Relaxed structures: P6/mmm YSi2(11-20) on I-42d SiO2(001)

5 cells of YSi2(11-20) on 6 of SiO2(001), with [1-102] along [120]; the film is strained by +2.9% and −0.5% in the plane and −1.0% along its normal. The learned potential PET-MAD placed the film on the substrate, for up to three pairs of terminations. DFT then relaxed up to 6 Å on each side of the interface, with the rest of the substrate held and the rest of the film rigid, and the same atoms of each slab alone.

The interface (120 O, 120 Si and 30 Y atoms), relaxed in r2SCAN+rVV10:
270
Lattice="4.8856 9.7713 0 -9.7713 9.7713 0 0 0 43.2" pbc="T T F"
O -2.706 3.161 7.018
O -7.592 8.046 7.018
O -2.706 8.046 7.018
O 2.179 8.046 7.018
O -7.592 12.932 7.018
O -2.706 12.932 7.018
Si -2.2 4.274 7.905
Si -7.086 9.159 7.905
Si -2.2 9.159 7.905
Si 2.685 9.159 7.905
Si -7.086 14.045 7.905
Si -2.2 14.045 7.905
O -0.682 4.529 8.321
O -5.567 9.414 8.321
O -0.682 9.415 8.321
O 4.204 9.414 8.321
O -5.567 14.3 8.321
O -0.682 14.3 8.321
O -3.099 5.303 8.765
O 1.787 5.303 8.765
O -7.985 10.188 8.765
O -3.099 10.188 8.765
O 1.787 10.188 8.765
O -3.099 15.074 8.765
Si -4.553 5.085 9.444
Si 0.332 5.085 9.444
Si -9.439 9.971 9.444
Si -4.553 9.971 9.444
Si 0.332 9.971 9.444
Si -4.553 14.856 9.444
O -0.257 1.563 10.06
O -5.143 6.449 10.06
O -0.258 6.449 10.06
O -5.143 11.334 10.06
O -0.257 11.335 10.06
O -5.143 16.22 10.06
O 0.553 3.999 10.619
O -4.333 8.884 10.619
O 0.553 8.884 10.619
O -4.333 13.77 10.619
O 0.553 13.77 10.619
O -4.333 18.655 10.619
Si 0.057 2.606 11.253
Si -4.828 7.491 11.253
Si 0.057 7.491 11.253
Si -4.828 12.377 11.253
Si 0.057 12.377 11.253
Si -4.828 17.263 11.253
O -1.257 2.931 12.12
O -6.142 7.817 12.12
O -1.257 7.817 12.12
O 3.629 7.817 12.12
O -6.142 12.702 12.12
O -1.257 12.702 12.12
O -3.687 6.835 12.184
O 1.199 6.835 12.184
O -8.572 11.721 12.184
O -3.686 11.721 12.184
O 1.199 11.721 12.184
O -3.686 16.607 12.184
Si -2.443 2.443 13.086
Si -7.328 7.328 13.086
Si -2.443 7.329 13.086
Si 2.443 7.329 13.086
Si -7.328 12.214 13.086
Si -2.443 12.214 13.086
O -2.97 3.664 13.998
O -1.916 6.107 13.998
O 2.97 6.107 13.998
O -7.856 8.55 13.998
O -2.97 8.55 13.998
O 1.916 8.55 13.998
O -6.801 10.993 13.998
O -1.916 10.993 13.998
O 2.97 10.993 13.998
O -7.856 13.435 13.998
O -2.97 13.435 13.998
O -1.916 15.878 13.998
Si -2.443 4.886 14.911
Si 2.443 4.886 14.911
Si -7.329 9.771 14.911
Si -2.443 9.771 14.911
Si 2.443 9.771 14.911
Si -2.443 14.657 14.911
O -1.221 4.358 15.823
O -3.664 5.413 15.823
O 1.221 5.413 15.823
O -6.107 9.244 15.823
O -1.221 9.244 15.823
O 3.664 9.244 15.823
O -8.55 10.299 15.823
O -3.664 10.298 15.823
O 1.221 10.298 15.823
O -6.107 14.13 15.823
O -1.221 14.13 15.823
O -3.664 15.184 15.823
Si 0 0 16.735
Si -4.886 4.886 16.735
Si 0 4.886 16.735
Si -4.886 9.771 16.735
Si 0 9.771 16.735
Si -4.886 14.657 16.735
O -0.527 1.221 17.647
O 0.527 3.664 17.647
O -5.413 6.107 17.647
O -0.527 6.107 17.647
O -4.358 8.55 17.647
O 0.527 8.55 17.647
O -5.413 10.993 17.647
O -0.527 10.993 17.647
O -4.358 13.435 17.647
O 0.527 13.435 17.647
O -5.413 15.878 17.647
O -4.358 18.321 17.647
Si 0 2.443 18.559
Si -4.886 7.329 18.559
Si 0 7.328 18.559
Si -4.886 12.214 18.559
Si 0 12.214 18.559
Si -4.886 17.1 18.559
O -3.589 11.574 19.287
O -3.661 6.716 19.407
O 3.633 7.907 19.395
O -1.234 12.837 19.382
O -1.239 2.963 19.477
O 1.229 6.843 19.493
O -1.21 7.761 19.518
O -6.094 7.884 19.469
O 1.199 11.716 19.499
O -8.559 11.797 19.551
O -6.033 12.55 19.628
O -3.702 16.762 19.619
Si -2.449 12.206 20.218
Si -2.536 7.381 20.342
Si -2.516 2.598 20.399
Si 2.426 7.484 20.369
Si -7.243 7.348 20.458
Si -7.337 12.218 20.527
O -3.116 8.774 20.88
O -3.192 13.412 21.001
O -3.09 3.919 21.148
O -1.869 15.741 21.14
O 1.916 8.778 21.177
O -1.794 11.069 21.156
O 2.985 6.347 21.378
O -7.569 13.576 21.352
O 2.763 11.267 21.497
O -2.251 6.38 21.571
O -7.4 8.43 21.649
O -7.164 11.024 21.608
Si -2.501 9.838 21.916
Si -2.52 14.519 21.95
Si 2.413 5.119 22.246
Si 2.15 9.975 22.244
Si -2.696 5.008 22.276
Si -7.384 9.753 22.574
O -3.827 10.461 22.629
O -1.341 13.763 22.733
O 0.963 5.475 22.843
O -1.472 9.083 22.904
O -3.696 15.084 22.908
O 0.771 10.293 23.016
O -1.444 4.48 23.125
O -3.971 5.258 23.307
O 3.271 9.574 23.32
O -8.758 9.684 23.423
O -6.304 14.669 23.491
O -6.18 9.849 23.729
Si 0.016 4.577 23.814
O 0.599 3.046 23.912
O -4.211 8.094 23.87
Si -0.175 9.266 23.899
Si -4.508 9.659 23.859
Si -0.229 13.942 23.89
Si -4.779 14.88 24.077
O 0.789 8.027 24.239
Si 4.536 9.502 24.305
O 0.495 12.6 24.288
O -4.633 13.451 24.905
O -5.52 17.725 24.885
Si 1.193 2.58 25.431
Y -4.098 6.728 25.435
Si -3.396 10.608 25.715
Si -1.547 14.586 25.798
Si -4.677 16.536 25.76
Y 1.96 7.936 25.993
Si -1.291 9.458 26.022
Si -3.362 12.959 25.976
Si -2.328 16.897 26.004
Si 0.363 5.175 26.082
Si -0.178 0.941 26.24
Si -1.991 4.832 26.156
Y -6.334 10.086 26.244
Y 1.126 12.068 26.214
Y -6.557 13.97 26.343
Si -4.114 8.526 27.815
Si 2.801 10.309 27.808
Si -0.622 13.688 27.849
Si -5.909 16.297 27.84
Si 0.33 9.707 27.898
Si -3.245 4.603 28.109
Si 1.507 5.859 28.119
Y -1.375 7.102 28.082
Si -6.409 7.753 28.142
Si -5.127 12.283 28.062
Y -0.47 3.21 28.2
Si -7.483 11.761 28.171
Y -2.392 11.041 28.323
Y -3.322 14.915 28.287
Y -4.274 18.787 28.355
Si -3.11 8.691 29.984
Si -0.802 9.332 30.025
Si 3.737 10.658 29.996
Si -1.687 13.296 30.001
Si -5.05 16.516 30.05
Si -2.091 4.819 30.102
Si 0.183 5.462 30.054
Y -4.83 6.128 30.118
Y 1.987 8.052 30.055
Y -5.848 10.024 30.097
Si -8.655 11.31 30.128
Y 1.018 11.949 30.066
Si -3.989 12.666 30.118
Y -6.778 13.956 30.113
Si -2.749 17.139 30.128
Y -0.451 3.192 32.051
Si -3.238 4.483 32.061
Si 1.356 5.806 32.057
Y -1.428 7.1 32.051
Si -6.461 7.76 32.057
Si -4.215 8.391 32.061
Si 0.379 9.715 32.057
Si 2.625 10.346 32.061
Y -2.405 11.009 32.051
Si -7.438 11.669 32.057
Si -5.192 12.3 32.061
Si -0.598 13.623 32.057
Y -3.382 14.917 32.051
Si -6.169 16.209 32.061
Y -4.359 18.826 32.051
Si -2.103 4.822 34.06
Si 0.229 5.474 34.06
Y -4.846 6.122 34.099
Y 1.994 8.076 34.099
Si -3.08 8.73 34.06
Si -0.748 9.382 34.06
Y -5.823 10.03 34.099
Si 3.76 10.685 34.06
Si -8.565 11.336 34.06
Y 1.017 11.985 34.099
Si -4.057 12.639 34.06
Si -1.725 13.291 34.06
Y -6.8 13.939 34.099
Si -5.034 16.547 34.06
Si -2.702 17.199 34.06
Y -0.451 3.193 35.854
Y -1.428 7.102 35.854
Y -2.405 11.01 35.854
Y -3.382 14.919 35.854
Y -4.359 18.827 35.854
Si -3.167 4.508 36.131
Si 1.297 5.781 36.13
Si -6.52 7.735 36.13
Si -4.144 8.417 36.131
Si 0.32 9.69 36.13
Si 2.695 10.371 36.131
Si -7.497 11.644 36.13
Si -5.122 12.325 36.131
Si -0.657 13.598 36.13
Si -6.099 16.234 36.131

The strained slab of P6/mmm YSi2(11-20) alone (60 Si and 30 Y atoms), relaxed in r2SCAN+rVV10:
90
Lattice="4.8856 9.7713 0 -9.7713 9.7713 0 0 0 24" pbc="T T F"
Si -2.026 4.903 6.959
Si 0.342 5.527 6.958
Si -7.475 7.481 6.958
Si -3.003 8.811 6.959
Si -0.635 9.436 6.958
Si 3.837 10.765 6.959
Si -8.452 11.39 6.958
Si -3.98 12.719 6.959
Si -1.612 13.344 6.958
Si -4.957 16.628 6.959
Y -4.751 6.191 7.195
Y 2.089 8.145 7.195
Y -5.728 10.1 7.195
Y 1.112 12.054 7.195
Y -6.705 14.008 7.195
Y -0.355 3.26 9.014
Si -3.11 4.561 9.015
Si 1.423 5.866 9.017
Y -1.332 7.168 9.014
Si -6.394 7.82 9.017
Si -4.088 8.469 9.015
Si 0.446 9.775 9.017
Si 2.752 10.423 9.015
Y -2.309 11.077 9.014
Si -7.371 11.729 9.017
Si -5.065 12.377 9.015
Si -0.531 13.683 9.017
Y -3.287 14.985 9.014
Si -6.042 16.286 9.015
Y -4.264 18.894 9.014
Si -1.977 4.893 11.019
Si 0.279 5.531 11.015
Y -4.756 6.189 11.034
Y 2.084 8.143 11.034
Si -2.954 8.801 11.019
Si -0.699 9.44 11.015
Y -5.733 10.097 11.034
Si 3.885 10.755 11.019
Si -8.516 11.394 11.015
Y 1.107 12.052 11.034
Si -3.932 12.71 11.019
Si -1.676 13.348 11.015
Y -6.711 14.006 11.034
Si -4.909 16.618 11.019
Si -2.653 17.256 11.015
Y -0.36 3.258 12.981
Si -3.146 4.549 12.992
Si 1.447 5.873 12.987
Y -1.337 7.167 12.981
Si -6.37 7.827 12.987
Si -4.124 8.458 12.992
Si 0.47 9.781 12.987
Si 2.716 10.412 12.992
Y -2.314 11.075 12.981
Si -7.347 11.735 12.987
Si -5.101 12.367 12.992
Si -0.507 13.69 12.987
Y -3.291 14.984 12.981
Si -6.078 16.275 12.992
Y -4.268 18.892 12.981
Si -2.012 4.888 14.99
Si 0.32 5.54 14.99
Y -4.755 6.189 15.03
Y 2.085 8.143 15.03
Si -2.989 8.797 14.99
Si -0.657 9.449 14.99
Y -5.732 10.097 15.03
Si 3.851 10.751 14.99
Si -8.474 11.403 14.99
Y 1.108 12.051 15.03
Si -3.966 12.705 14.99
Si -1.634 13.357 14.99
Y -6.709 14.005 15.03
Si -4.943 16.614 14.99
Si -2.611 17.266 14.99
Y -0.359 3.26 16.785
Y -1.336 7.168 16.785
Y -2.313 11.077 16.785
Y -3.291 14.985 16.785
Y -4.268 18.894 16.785
Si -3.076 4.575 17.062
Si 1.388 5.848 17.061
Si -6.429 7.802 17.061
Si -4.053 8.483 17.062
Si 0.411 9.756 17.061
Si 2.787 10.437 17.062
Si -7.406 11.71 17.061
Si -5.03 12.392 17.062
Si -0.566 13.665 17.061
Si -6.007 16.3 17.062
